Relaxed point defects in CdGa2SnAs4 (I-42m)

Each is one defect in a periodic cell, named by the atoms that it adds and removes. Nearby atoms may have rearranged, and its site needn't be the most stable one. Unless it was free, the lattice is the bulk crystal's, which may come from another functional.

One interstitial Ga atom (As24Cd6Ga13Sn6, charge +3), relaxed in r2SCAN+rVV10:
49
Lattice="2.9262 -8.7786 -5.8661 2.9262 8.7786 -5.8661 8.7786 -2.9262 5.8661" pbc="T T T"
Ga 5.862 -2.912 -8.817
Ga 8.588 -0.044 -8.826
Ga 5.844 2.902 -8.81
As 4.46 -4.326 -7.371
As 7.263 -1.484 -7.403
As 4.395 1.479 -7.445
Cd 8.754 -2.929 -5.857
Sn 5.813 0.004 -5.867
Cd 2.958 2.945 -5.858
Sn 5.883 -5.843 -5.847
Cd 2.941 -2.909 -5.831
Cd 8.698 2.972 -5.834
Cd 2.944 8.631 -5.817
Sn 11.685 -0.021 -5.726
As 4.342 -7.307 -4.351
As 7.299 -4.364 -4.261
As 13.086 -4.426 -4.261
As 10.187 -1.5 -4.25
As 4.389 -1.441 -4.263
As 7.318 1.428 -4.306
As 4.417 4.417 -4.285
Ga 8.778 -8.804 -3.102
Ga 5.865 2.9 -2.981
Ga 8.73 5.673 -2.958
Ga 8.831 -5.649 -2.877
Ga 5.865 -2.871 -2.937
Ga 11.702 -2.884 -2.909
Ga 2.961 0.023 -2.922
Ga 8.765 0.009 -2.924
As 4.424 -4.407 -1.659
As 1.445 -1.453 -1.654
As 10.196 -10.21 -1.624
As 7.372 -7.377 -1.644
As 10.277 1.436 -1.612
As 4.395 1.5 -1.569
As 7.245 4.351 -1.56
As 10.293 -4.306 -1.485
As 7.33 -1.451 -1.548
Sn 2.856 -3.013 -0.163
Sn 8.835 2.944 -0.125
Sn 8.796 -2.863 0.038
Cd 5.852 0.026 -0.047
As 7.352 -4.415 1.531
As 10.272 -7.314 1.589
As 4.265 -1.578 1.597
As 10.288 -1.438 1.601
As 7.428 1.588 1.682
Ga 8.782 -5.88 2.895
Ga 8.969 0.06 2.982

One interstitial Ga atom (As24Cd6Ga13Sn6, charge +2, atomic moments summing to 0.6 μB), relaxed in r2SCAN+rVV10:
49
Lattice="2.9262 -8.7786 -5.8661 2.9262 8.7786 -5.8661 8.7786 -2.9262 5.8661" pbc="T T T"
Ga 5.859 -2.92 -8.81
Ga 8.639 -0.022 -8.827
Ga 5.853 2.915 -8.798
As 4.432 -4.345 -7.399
As 7.28 -1.477 -7.422
As 4.397 1.473 -7.443
Sn 5.771 5.761 -5.978
Sn 5.879 -5.831 -5.857
Cd 8.776 -2.92 -5.871
Sn 5.823 -0.004 -5.869
Cd 2.933 -2.92 -5.839
Cd 8.702 2.96 -5.823
Cd 2.973 8.692 -5.812
Sn 11.701 -0.008 -5.734
As 4.367 -7.276 -4.325
As 7.307 -4.355 -4.277
As 13.14 -4.395 -4.263
As 4.385 -1.452 -4.27
As 10.209 -1.491 -4.251
As 7.305 1.429 -4.293
As 4.379 4.38 -4.284
Ga 8.77 -8.799 -3.047
Ga 5.854 2.903 -2.973
Ga 8.749 5.721 -2.968
Ga 8.814 -5.702 -2.902
Ga 5.86 -2.886 -2.938
Ga 11.714 -2.9 -2.917
Ga 2.946 0.008 -2.926
Ga 8.772 0.009 -2.926
As 10.232 -10.251 -1.574
As 7.326 -7.326 -1.584
As 4.418 -4.398 -1.622
As 1.45 -1.454 -1.618
As 7.337 -1.464 -1.567
As 4.379 1.497 -1.581
As 10.263 1.455 -1.6
As 7.267 4.367 -1.585
As 10.285 -4.336 -1.518
Cd 5.852 0.019 -0.08
Sn 8.843 2.98 -0.094
Sn 8.788 -2.897 0.018
Cd 11.701 -0.007 -0.002
As 7.346 -4.418 1.545
As 4.3 -1.536 1.546
As 10.268 -7.305 1.611
As 10.267 -1.471 1.592
As 7.393 1.55 1.606
Ga 8.779 -5.862 2.917
Ga 8.916 0.031 2.962

One interstitial Sn atom (As24Cd6Ga12Sn7, charge +4), relaxed in r2SCAN+rVV10:
49
Lattice="2.9262 -8.7786 -5.8661 2.9262 8.7786 -5.8661 8.7786 -2.9262 5.8661" pbc="T T T"
Ga 5.865 -2.919 -8.812
Ga 8.535 -0.055 -8.797
Ga 5.835 2.88 -8.827
As 7.248 -1.505 -7.374
As 4.399 1.477 -7.444
As 4.496 -4.303 -7.312
Sn 5.802 0.002 -5.861
Cd 2.973 2.945 -5.862
Sn 5.888 -5.838 -5.796
Cd 2.948 -2.898 -5.799
Cd 8.748 -2.945 -5.845
Cd 8.629 3.014 -5.811
Cd 2.956 8.549 -5.77
Sn 11.685 -0.032 -5.712
As 4.33 -7.331 -4.355
As 10.185 -1.513 -4.255
As 7.31 1.417 -4.303
As 4.423 4.431 -4.296
As 13.05 -4.463 -4.234
As 7.313 -4.365 -4.231
As 4.393 -1.431 -4.244
As 10.5 -7.049 -4.091
Sn 8.787 -8.781 -3.251
Ga 5.868 2.906 -3.007
Ga 8.729 5.617 -2.961
Ga 5.868 -2.865 -2.941
Ga 11.699 -2.872 -2.9
Ga 2.957 0.035 -2.931
Ga 8.782 0.012 -2.943
Ga 8.835 -5.581 -2.792
As 4.418 -4.416 -1.702
As 1.412 -1.441 -1.7
As 10.224 -10.245 -1.592
As 7.345 -7.339 -1.588
As 7.379 -1.481 -1.574
As 10.301 1.416 -1.633
As 4.351 1.56 -1.597
As 7.226 4.344 -1.561
As 10.321 -4.266 -1.427
Sn 2.798 -3.048 -0.258
Cd 5.825 0.011 -0.256
Sn 8.866 2.951 -0.19
Sn 8.811 -2.834 0.077
As 7.354 -4.422 1.507
As 10.277 -7.325 1.582
As 4.163 -1.676 1.599
As 10.305 -1.404 1.615
Ga 8.77 -5.894 2.862
Ga 9.038 0.06 3.059

One interstitial Sn atom (As24Cd6Ga12Sn7, charge +2), loosely relaxed in r2SCAN+rVV10:
49
Lattice="2.9262 -8.7786 -5.8661 2.9262 8.7786 -5.8661 8.7786 -2.9262 5.8661" pbc="T T T"
Cd 5.894 -0.041 -11.679
Ga 5.99 -2.748 -8.623
As 4.572 1.315 -7.604
As 4.396 -4.391 -7.366
As 7.47 -1.345 -7.353
Cd 3.114 2.7 -6.144
Sn 5.897 -5.874 -5.859
Cd 8.776 -2.914 -5.759
Sn 5.902 -0.001 -5.819
Sn 11.665 0.021 -5.825
As 4.414 -7.304 -4.297
As 7.325 -4.421 -4.257
As 13.118 -4.403 -4.299
As 4.416 -1.478 -4.291
As 7.335 1.487 -4.268
As 4.391 4.441 -4.334
As 10.242 -1.432 -4.234
Ga 5.925 -8.701 -2.953
Ga 2.994 -5.806 -2.971
Ga 5.796 2.886 -2.989
Ga 8.807 -5.835 -2.897
Ga 5.865 -2.943 -2.943
Ga 11.675 -2.941 -2.948
Ga 2.977 -0.026 -2.931
Ga 8.742 -0.013 -2.911
As 7.114 4.511 -1.727
As 7.351 -7.277 -1.557
As 4.407 -4.376 -1.572
As 10.253 -4.368 -1.559
As 7.289 -1.471 -1.581
As 1.457 -1.436 -1.607
As 4.391 1.464 -1.595
As 10.175 1.51 -1.578
As 10.101 -10.383 -1.443
Sn 8.544 3.095 -0.165
Sn 2.944 -2.874 -0.062
Cd 5.857 -5.84 0
Cd 11.667 -5.825 0.039
Sn 8.739 -2.935 -0.028
Cd 5.856 0.012 -0.023
As 4.381 -1.426 1.545
Sn 10.319 1.362 1.451
As 10.233 -7.326 1.603
As 7.314 -4.389 1.587
As 10.224 -1.515 1.597
As 7.305 1.439 1.607
Ga 8.789 -5.842 2.934
Ga 5.807 -2.925 2.855
Ga 8.623 -0.182 3.14

One interstitial Sn atom (As24Cd6Ga12Sn7, charge +3, atomic moments summing to 0.6 μB), relaxed in r2SCAN+rVV10:
49
Lattice="2.9262 -8.7786 -5.8661 2.9262 8.7786 -5.8661 8.7786 -2.9262 5.8661" pbc="T T T"
Ga 5.864 -2.925 -8.816
Ga 8.595 -0.029 -8.807
Ga 5.848 2.904 -8.795
As 4.456 -4.327 -7.373
As 7.267 -1.492 -7.409
As 4.399 1.474 -7.439
Sn 5.704 5.703 -6.05
Cd 8.776 -2.916 -5.862
Sn 5.811 -0.012 -5.869
Sn 5.889 -5.827 -5.844
Cd 2.94 -2.919 -5.83
Cd 8.623 3.014 -5.762
Sn 11.703 -0.012 -5.692
Cd 3.032 8.635 -5.748
As 4.376 -7.268 -4.317
As 7.309 -4.346 -4.272
As 4.387 -1.455 -4.265
As 7.287 1.409 -4.285
As 4.366 4.367 -4.29
As 13.127 -4.402 -4.246
As 10.201 -1.499 -4.243
Sn 8.778 -8.781 -3.101
Ga 5.846 2.895 -2.986
Ga 8.736 5.681 -2.979
Ga 8.829 -5.637 -2.881
Ga 5.862 -2.88 -2.941
Ga 11.714 -2.885 -2.908
Ga 2.952 0.001 -2.93
Ga 8.773 0.01 -2.93
As 4.418 -4.404 -1.647
As 1.431 -1.453 -1.647
As 7.357 -1.479 -1.577
As 10.281 1.443 -1.621
As 4.36 1.513 -1.593
As 7.241 4.369 -1.594
As 10.278 -10.295 -1.516
As 7.291 -7.27 -1.509
As 10.306 -4.315 -1.491
Cd 5.833 0.001 -0.172
Sn 8.899 3.031 -0.168
Sn 8.79 -2.89 0.029
Cd 11.69 -0.021 -0.004
As 7.351 -4.42 1.537
As 4.215 -1.607 1.502
As 10.287 -7.306 1.611
As 10.273 -1.475 1.597
As 7.489 1.648 1.596
Ga 8.781 -5.875 2.892
Ga 8.981 0.047 2.979

One interstitial Sn atom (As24Cd6Ga12Sn7, charge +1, atomic moments summing to 0.6 μB), relaxed in r2SCAN+rVV10:
49
Lattice="2.9262 -8.7786 -5.8661 2.9262 8.7786 -5.8661 8.7786 -2.9262 5.8661" pbc="T T T"
Ga 5.963 -2.761 -8.624
As 4.567 1.321 -7.593
As 4.388 -4.402 -7.358
As 7.463 -1.356 -7.351
Cd 3.101 2.716 -6.144
Sn 5.896 -5.879 -5.861
Cd 8.785 -2.92 -5.768
Sn 5.908 0.003 -5.82
Sn 11.672 0.014 -5.823
Cd 2.977 8.728 -5.808
As 4.423 -7.309 -4.288
As 7.327 -4.417 -4.261
As 13.112 -4.396 -4.301
As 4.43 -1.481 -4.294
As 7.333 1.494 -4.264
As 4.386 4.444 -4.328
As 10.235 -1.426 -4.232
Ga 2.999 -5.812 -2.967
Ga 5.874 -2.94 -2.95
Ga 11.671 -2.94 -2.956
Ga 5.772 2.881 -2.998
Ga 5.92 -8.717 -2.946
Ga 8.782 -5.842 -2.898
Ga 2.973 -0.054 -2.937
Ga 8.746 0.001 -2.915
As 7.108 4.524 -1.754
As 4.421 -4.371 -1.576
As 10.245 -4.369 -1.564
As 1.464 -1.451 -1.599
As 7.299 -1.459 -1.58
As 4.386 1.449 -1.593
As 10.186 1.535 -1.584
As 7.34 -7.286 -1.543
As 10.099 -10.402 -1.428
Sn 8.525 3.1 -0.178
Sn 2.952 -2.883 -0.056
Cd 5.856 -5.835 0.009
Cd 11.67 -5.822 0.03
Sn 8.755 -2.92 -0.028
Cd 5.876 0.033 -0.014
As 4.391 -1.41 1.539
Sn 10.299 1.369 1.456
As 10.25 -7.327 1.599
As 7.325 -4.374 1.583
As 10.25 -1.521 1.61
As 7.308 1.458 1.637
Ga 5.802 -2.922 2.846
Ga 8.79 -5.846 2.919
Ga 8.613 -0.199 3.13

As in place of one Cd atom (As25Cd5Ga12Sn6, charge +3), relaxed in r2SCAN+rVV10:
48
Lattice="2.9262 -8.7786 -5.8661 2.9262 8.7786 -5.8661 8.7786 -2.9262 5.8661" pbc="T T T"
As 5.854 0.004 -11.717
Ga 5.95 -2.89 -8.815
Ga 8.79 -0.082 -8.79
Ga 5.766 2.935 -8.805
As 4.39 -4.301 -7.482
As 7.306 -1.45 -7.395
As 4.383 1.462 -7.439
Sn 5.875 -5.805 -5.987
Cd 2.936 2.939 -5.869
Cd 8.759 2.897 -5.911
Cd 8.715 -2.994 -5.841
Sn 5.806 0 -5.834
Sn 11.644 0.015 -5.786
Sn 5.9 5.825 -5.78
As 4.37 -7.335 -4.381
As 13.197 -4.348 -4.366
As 10.17 -1.488 -4.294
As 7.31 1.457 -4.306
As 4.397 4.371 -4.276
As 7.238 -4.453 -4.245
As 4.337 -1.474 -4.249
Ga 5.879 2.91 -2.958
Ga 8.795 -5.849 -2.942
Ga 5.834 -2.909 -2.926
Ga 11.685 -2.839 -2.943
Ga 8.726 -0.015 -2.947
Ga 2.942 0.082 -2.929
Ga 11.608 2.937 -2.929
Ga 8.804 5.753 -2.917
As 7.339 -7.342 -1.625
As 4.354 -4.383 -1.613
As 10.264 -4.383 -1.624
As 7.3 -1.472 -1.573
As 10.234 1.414 -1.603
As 4.435 1.465 -1.573
As 7.286 4.376 -1.564
As 10.299 -10.263 -1.493
As 1.433 -1.409 -1.482
Sn 8.777 2.885 -0.081
Cd 11.68 -5.828 -0.006
Sn 8.801 -2.921 -0.04
Cd 5.906 0.027 0.017
As 7.317 -4.397 1.524
As 10.216 -7.263 1.596
As 4.47 -1.464 1.62
As 10.252 -1.468 1.561
As 7.368 1.478 1.619
Ga 8.884 0.014 2.919

Cd in place of one As atom (As23Cd7Ga12Sn6, charge -1, atomic moments summing to 1 μB), relaxed in r2SCAN+rVV10:
48
Lattice="2.9262 -8.7786 -5.8661 2.9262 8.7786 -5.8661 8.7786 -2.9262 5.8661" pbc="T T T"
Ga 5.874 -2.861 -8.833
Ga 8.82 -0.137 -8.672
Ga 5.717 2.948 -8.648
As 4.417 -4.345 -7.56
As 7.331 -1.555 -7.334
As 4.295 1.446 -7.319
Sn 5.687 -5.99 -6.001
Sn 5.87 -0.009 -5.85
Cd 8.798 -3.019 -5.748
As 7.222 -4.511 -4.348
As 13.21 -4.301 -4.32
As 4.397 -1.495 -4.318
As 10.261 -1.451 -4.264
As 7.355 1.472 -4.306
As 4.434 4.457 -4.299
Cd 4.328 -7.383 -4.085
Ga 8.725 -5.879 -2.973
Ga 5.861 -2.989 -2.985
Ga 2.98 0.018 -2.983
Ga 5.91 2.968 -2.982
Ga 11.703 -2.927 -2.912
Ga 8.783 0.007 -2.927
As 4.424 1.524 -1.682
As 10.245 -10.18 -1.602
As 7.34 -7.361 -1.559
As 4.361 -4.368 -1.564
As 10.219 -4.429 -1.609
As 7.3 -1.487 -1.611
As 1.514 -1.45 -1.624
As 10.252 1.496 -1.575
As 7.347 4.427 -1.584
Cd 5.871 -5.847 -0.052
Cd 5.816 0.026 -0.077
Sn 8.812 -8.757 0.04
Cd 11.723 -5.898 -0.048
Sn 2.973 -2.857 0.007
Sn 8.787 -2.928 -0.039
Sn 8.798 2.967 0.007
Cd 11.657 0.065 0.093
As 7.287 1.477 1.518
As 10.258 -7.294 1.623
As 7.325 -4.383 1.555
As 10.203 -1.474 1.59
As 4.443 -1.443 1.606
Ga 8.786 -5.824 2.919
Ga 5.9 -2.914 2.927
Ga 8.758 0.06 2.889
Cd 8.801 -2.899 5.735

Cd in place of one As atom (As23Cd7Ga12Sn6, charge -3), loosely relaxed in r2SCAN+rVV10:
48
Lattice="2.9262 -8.7786 -5.8661 2.9262 8.7786 -5.8661 8.7786 -2.9262 5.8661" pbc="T T T"
Ga 5.837 -2.875 -8.828
Ga 8.79 -0.099 -8.806
Ga 5.817 2.971 -8.755
As 4.427 -4.362 -7.508
As 7.326 -1.556 -7.382
As 4.34 1.472 -7.36
Sn 5.786 -5.902 -5.887
Sn 5.874 -0.014 -5.892
Cd 3.007 -8.693 -5.83
Cd 2.954 -2.979 -5.838
Cd 8.859 -2.929 -5.797
As 7.338 -4.379 -4.299
As 13.167 -4.333 -4.336
As 4.422 -1.455 -4.279
As 10.323 -1.395 -4.29
As 7.372 1.462 -4.337
As 4.425 4.46 -4.321
Cd 4.403 -7.294 -4.118
Ga 5.905 2.947 -3.014
Ga 8.713 -5.858 -2.896
Ga 5.883 -2.945 -2.926
Ga 11.723 -2.906 -2.909
Ga 2.978 0.044 -2.928
Ga 8.82 0.019 -2.935
As 7.335 -7.391 -1.553
As 10.258 -4.407 -1.571
As 1.474 -1.393 -1.568
As 7.335 -1.437 -1.571
As 4.438 1.556 -1.644
As 7.347 4.38 -1.582
As 10.263 -10.254 -1.537
As 4.364 -4.311 -1.533
As 10.239 1.523 -1.546
Cd 5.885 -5.835 -0.083
Sn 8.903 -8.668 0.04
Sn 8.808 -2.915 -0.006
Sn 2.99 -2.799 0.023
Cd 5.771 0.004 -0.011
Cd 11.675 0.028 0.057
Sn 8.733 2.914 0.063
As 7.333 -4.39 1.559
As 10.22 -1.448 1.622
As 7.247 1.434 1.606
As 10.24 -7.225 1.724
As 4.474 -1.509 1.694
Ga 8.784 -5.772 2.97
Ga 5.936 -2.952 2.966
Ga 8.751 0.015 2.974

Cd in place of one As atom (As23Cd7Ga12Sn6, charge -2, atomic moments summing to 0.5 μB), relaxed in r2SCAN+rVV10:
48
Lattice="2.9262 -8.7786 -5.8661 2.9262 8.7786 -5.8661 8.7786 -2.9262 5.8661" pbc="T T T"
Ga 5.888 -2.846 -8.805
Ga 8.823 -0.154 -8.818
Ga 5.715 2.911 -8.799
As 4.418 -4.343 -7.553
As 7.368 -1.546 -7.339
As 4.295 1.478 -7.316
Sn 5.675 -6.008 -5.991
Sn 5.877 -0.002 -5.88
Cd 2.885 2.985 -5.756
Cd 8.783 -3.011 -5.732
As 7.219 -4.518 -4.34
As 13.217 -4.288 -4.302
As 4.409 -1.486 -4.324
As 10.273 -1.448 -4.258
As 7.361 1.474 -4.316
As 4.44 4.473 -4.29
Cd 4.368 -7.371 -4.068
Ga 5.847 -3.004 -2.974
Ga 2.984 0.013 -2.976
Ga 5.918 2.97 -2.983
Ga 8.7 -5.89 -2.945
Ga 11.712 -2.913 -2.88
Ga 8.79 0.01 -2.929
As 4.431 1.528 -1.68
As 10.233 -10.179 -1.588
As 7.306 -7.403 -1.587
As 4.314 -4.387 -1.603
As 10.216 -4.429 -1.605
As 7.302 -1.486 -1.614
As 1.512 -1.432 -1.599
As 10.248 1.503 -1.553
As 7.349 4.424 -1.563
Cd 5.854 -5.846 -0.098
Cd 5.811 0.018 -0.068
Sn 8.8 -8.722 0.041
Cd 11.714 -5.904 -0.031
Sn 3.002 -2.859 0.001
Sn 8.787 -2.926 -0.032
Sn 8.795 2.969 0.034
As 7.321 -4.403 1.539
As 7.276 1.478 1.534
As 10.207 -7.25 1.638
As 4.506 -1.507 1.618
As 10.197 -1.471 1.608
Ga 8.773 -5.8 2.936
Ga 5.924 -2.952 2.931
Ga 8.747 0.058 2.909
Cd 8.807 -2.867 5.761

Cd in place of one Ga atom (As24Cd7Ga11Sn6, charge -1), relaxed in r2SCAN+rVV10:
48
Lattice="2.9262 -8.7786 -5.8661 2.9262 8.7786 -5.8661 8.7786 -2.9262 5.8661" pbc="T T T"
Ga 5.855 -2.931 -8.801
Cd 5.854 2.922 -8.796
As 7.311 -1.459 -7.452
As 4.4 -4.399 -7.436
As 4.299 1.363 -7.378
Sn 5.868 -5.89 -5.885
Cd 8.769 -2.927 -5.865
Sn 5.817 -0.037 -5.861
As 4.461 -7.408 -4.371
As 7.297 -4.397 -4.292
As 13.155 -4.397 -4.283
As 4.402 -1.501 -4.26
As 10.247 -1.46 -4.294
As 7.316 1.443 -4.31
As 4.404 4.4 -4.304
Ga 5.86 -8.798 -2.975
Ga 5.877 2.928 -2.971
Ga 8.741 -5.869 -2.942
Ga 11.672 -2.954 -2.918
Ga 5.894 -2.907 -2.888
Ga 2.942 -0.011 -2.932
Ga 8.808 0.022 -2.942
As 7.272 -7.326 -1.602
As 10.199 -4.407 -1.595
As 1.483 -1.485 -1.589
As 7.362 -1.429 -1.574
As 4.42 1.475 -1.611
As 10.263 1.488 -1.582
As 7.319 4.385 -1.58
As 10.227 -10.222 -1.549
As 4.479 -4.308 -1.508
Sn 8.742 -8.74 -0.015
Cd 5.876 -5.84 0.022
Cd 11.694 -5.837 -0.016
Sn 2.966 -2.907 0.003
Sn 8.783 -2.923 0.002
Cd 5.851 -0.001 -0.006
Cd 11.688 -0.016 0.018
Sn 8.779 2.919 -0.004
Cd 11.708 5.816 -0.03
As 10.15 -7.241 1.511
As 7.31 -4.354 1.603
As 4.408 -1.466 1.6
As 10.226 -1.47 1.611
As 7.315 1.461 1.585
Ga 8.779 -5.82 2.899
Ga 5.858 -2.908 2.951
Ga 8.77 -0.002 2.954

Cd in place of one Sn atom (As24Cd7Ga12Sn5, charge -2), relaxed in r2SCAN+rVV10:
48
Lattice="2.9262 -8.7786 -5.8661 2.9262 8.7786 -5.8661 8.7786 -2.9262 5.8661" pbc="T T T"
Ga 5.929 -2.925 -8.808
Ga 8.77 -0.067 -8.814
Ga 5.783 2.911 -8.797
As 7.292 -1.44 -7.474
As 4.405 1.426 -7.474
As 4.408 -4.368 -7.447
Sn 5.845 -5.859 -5.868
Cd 8.716 -2.9 -5.913
Cd 5.844 -0.012 -5.87
Sn 11.672 0.003 -5.876
Cd 2.973 2.868 -5.905
Sn 5.856 5.812 -5.868
Cd 2.957 -2.884 -5.84
Cd 14.609 -2.931 -5.829
Cd 8.748 2.87 -5.8
As 4.391 -7.31 -4.276
As 7.291 -4.382 -4.278
As 13.151 -4.404 -4.252
As 4.406 -1.451 -4.258
As 10.187 -1.452 -4.311
As 7.282 1.422 -4.258
As 4.41 4.336 -4.291
Ga 8.77 -5.837 -2.927
Ga 5.781 -2.93 -2.924
Ga 11.699 -2.853 -2.947
Ga 2.942 -0.063 -2.924
Ga 8.772 0.06 -2.939
Ga 5.928 2.915 -2.935
Ga 11.712 2.918 -2.93
As 10.246 -10.226 -1.573
As 7.293 -7.321 -1.599
As 4.379 -4.446 -1.56
As 10.254 -4.369 -1.586
As 7.333 -1.481 -1.599
As 4.385 1.481 -1.586
As 1.448 -1.474 -1.54
As 10.264 1.463 -1.546
As 7.331 4.41 -1.546
Sn 8.788 -2.916 -0.002
Cd 5.87 -0.001 -0.041
Sn 8.796 2.937 0.001
As 10.227 -7.305 1.544
As 4.415 -1.48 1.545
As 7.328 -4.389 1.577
As 10.26 -1.477 1.598
As 7.315 1.468 1.574
Ga 5.863 -2.928 2.931
Ga 8.801 0.012 2.931

Cd in place of one Sn atom (As24Cd7Ga12Sn5, charge -1, atomic moments summing to 0.6 μB), relaxed in r2SCAN+rVV10:
48
Lattice="2.9262 -8.7786 -5.8661 2.9262 8.7786 -5.8661 8.7786 -2.9262 5.8661" pbc="T T T"
Ga 5.877 -2.937 -8.827
Ga 5.824 2.92 -8.824
As 7.262 -1.405 -7.535
As 4.442 1.385 -7.527
As 4.394 -4.371 -7.446
Sn 5.857 -5.847 -5.883
Cd 8.681 -2.866 -5.887
Sn 11.683 0.002 -5.883
Cd 3.004 2.831 -5.881
Sn 5.855 5.815 -5.869
Cd 2.951 -2.889 -5.835
Cd 14.612 -2.932 -5.846
Cd 5.855 -0.002 -5.787
Cd 8.766 2.883 -5.806
As 4.397 -7.305 -4.308
As 7.284 -4.378 -4.276
As 13.144 -4.401 -4.279
As 10.19 -1.437 -4.31
As 4.416 4.34 -4.286
As 4.392 -1.465 -4.248
As 7.314 1.452 -4.238
Ga 5.865 -8.801 -2.978
Ga 11.672 -2.893 -2.968
Ga 8.773 -5.833 -2.931
Ga 5.782 -2.93 -2.916
Ga 2.938 -0.062 -2.918
Ga 8.773 0.049 -2.915
Ga 5.912 2.915 -2.915
Ga 11.72 2.917 -2.925
As 10.251 -10.227 -1.577
As 7.3 -7.314 -1.595
As 4.383 -4.447 -1.553
As 10.249 -4.378 -1.577
As 7.326 -1.482 -1.591
As 4.384 1.472 -1.584
As 1.449 -1.48 -1.54
As 10.282 1.446 -1.537
As 7.311 4.427 -1.545
Sn 8.782 -2.919 0.001
Cd 5.867 -0.001 -0.035
Sn 8.781 2.924 0.008
As 4.412 -1.485 1.549
As 10.226 -7.313 1.553
As 7.33 -4.392 1.589
As 10.259 -1.486 1.598
As 7.307 1.463 1.579
Ga 5.866 -2.922 2.935
Ga 8.8 0.011 2.924

Ga in place of one Cd atom (As24Cd5Ga13Sn6, charge +1), relaxed in r2SCAN+rVV10:
48
Lattice="2.9262 -8.7786 -5.8661 2.9262 8.7786 -5.8661 8.7786 -2.9262 5.8661" pbc="T T T"
Ga 5.884 -2.888 -8.824
Ga 8.77 -0.029 -8.819
Ga 5.815 2.913 -8.829
As 4.393 -4.349 -7.472
As 7.308 -1.451 -7.425
As 4.384 1.462 -7.446
Sn 5.838 -5.848 -5.919
Cd 8.747 -2.959 -5.855
Sn 5.826 0.001 -5.851
Cd 2.929 2.932 -5.864
Sn 11.685 -0.003 -5.842
Sn 5.864 5.849 -5.838
As 4.33 -7.373 -4.379
As 13.224 -4.321 -4.373
As 7.27 -4.427 -4.277
As 4.357 -1.466 -4.265
As 10.213 -1.472 -4.292
As 7.309 1.46 -4.289
As 4.392 4.39 -4.28
Ga 11.714 -2.895 -2.96
Ga 8.783 -5.854 -2.944
Ga 5.841 -2.923 -2.935
Ga 2.915 0.025 -2.913
Ga 8.764 -0.002 -2.934
Ga 5.863 2.927 -2.94
Ga 11.679 2.952 -2.912
Ga 8.812 5.821 -2.908
As 7.323 -7.335 -1.606
As 4.36 -4.391 -1.603
As 10.256 -4.384 -1.611
As 7.309 -1.468 -1.579
As 4.402 1.467 -1.576
As 10.241 1.456 -1.583
As 7.314 4.384 -1.569
As 10.311 -10.288 -1.488
As 1.414 -1.399 -1.483
Cd 5.844 -5.864 -0.024
Cd 11.692 -5.847 -0.008
Sn 8.792 -2.926 -0.026
Ga 0.002 0.002 -0.001
Cd 5.873 0.014 0.01
Sn 8.791 2.921 -0.021
As 10.219 -7.29 1.59
As 7.321 -4.392 1.557
As 4.426 -1.472 1.603
As 10.242 -1.472 1.575
As 7.349 1.466 1.601
Ga 8.818 -0.012 2.943

Sn in place of one Cd atom (As24Cd5Ga12Sn7, charge +2), loosely relaxed in r2SCAN+rVV10:
48
Lattice="2.9262 -8.7786 -5.8661 2.9262 8.7786 -5.8661 8.7786 -2.9262 5.8661" pbc="T T T"
Sn 5.851 0.004 -11.725
Ga 5.914 -2.921 -8.794
Ga 8.797 -0.053 -8.782
Ga 5.79 2.949 -8.786
As 4.393 -4.345 -7.455
As 7.31 -1.453 -7.417
As 4.388 1.46 -7.438
Sn 5.881 -5.817 -5.933
Cd 8.747 -2.959 -5.852
Cd 2.926 2.926 -5.867
Cd 8.762 2.907 -5.89
Sn 5.832 0.002 -5.849
Sn 11.658 0.021 -5.822
Sn 5.883 5.821 -5.817
As 4.41 -7.289 -4.297
As 7.28 -4.413 -4.264
As 13.146 -4.405 -4.297
As 4.366 -1.464 -4.27
As 10.203 -1.472 -4.292
As 7.311 1.459 -4.292
As 4.389 4.374 -4.282
Ga 8.788 -5.847 -2.942
Ga 5.844 -2.913 -2.931
Ga 11.684 -2.867 -2.93
Ga 8.751 -0.006 -2.939
Ga 2.947 0.054 -2.943
Ga 5.867 2.918 -2.949
Ga 11.645 2.918 -2.95
Ga 8.778 5.788 -2.943
As 10.237 -10.217 -1.57
As 7.326 -7.324 -1.604
As 4.373 -4.385 -1.597
As 10.25 -4.381 -1.602
As 1.478 -1.472 -1.563
As 7.309 -1.469 -1.578
As 10.239 1.437 -1.591
As 4.417 1.465 -1.573
As 7.297 4.385 -1.573
Sn 8.76 2.891 -0.057
Cd 11.694 -5.83 -0.006
Sn 8.784 -2.925 -0.025
Cd 5.881 0.006 0.006
As 7.314 -4.396 1.546
As 10.228 -7.286 1.579
As 4.425 -1.468 1.595
As 10.241 -1.473 1.569
As 7.339 1.467 1.598
Ga 8.85 0.021 2.911
